Relaxed crystal structures

CrThN2 (P4/nmm), relaxed in r2SCAN:
{"group": "P4/nmm", "origin": 2, "cell": {"a": 3.811, "c": 7.346}, "sites": [["Th", "2c", 0.25, 0.25, 0.8211], ["Cr", "2c", 0.25, 0.25, 0.4141], ["N", "2c", 0.25, 0.25, 0.1361], ["N", "2b", 0.75, 0.25, 0.5]]}

CrThN2 (Pmmn), relaxed in r2SCAN:
{"group": "Pmmn", "origin": 2, "cell": {"a": 3.381, "b": 3.993, "c": 7.797}, "sites": [["Th", "2a", 0.25, 0.25, 0.1752], ["Cr", "2a", 0.25, 0.25, 0.5896], ["N", "2a", 0.25, 0.25, 0.8628], ["N", "2b", 0.25, 0.75, 0.5878]]}
